Relaxed crystal structures

GdCd2Sn (I4/mmm), relaxed in r2SCAN:
{"group": "I4/mmm", "cell": {"a": 5.566, "c": 6.494}, "sites": [["Gd", "2a", 0, 0, 0], ["Cd", "4d", 0, 0.5, 0.25], ["Sn", "2b", 0, 0, 0.5]]}

GdHg2Sn (P4/mmm), relaxed in r2SCAN:
{"group": "P4/mmm", "cell": {"a": 4.503, "c": 4.815}, "sites": [["Gd", "1a", 0, 0, 0], ["Hg", "2e", 0, 0.5, 0.5], ["Sn", "1c", 0.5, 0.5, 0]]}

GdHg2Sn (Fm-3m), relaxed in r2SCAN:
{"group": "Fm-3m", "cell": {"a": 7.344}, "sites": [["Gd", "4a", 0, 0, 0], ["Hg", "8c", 0.25, 0.25, 0.25], ["Sn", "4b", 0.5, 0.5, 0.5]]}
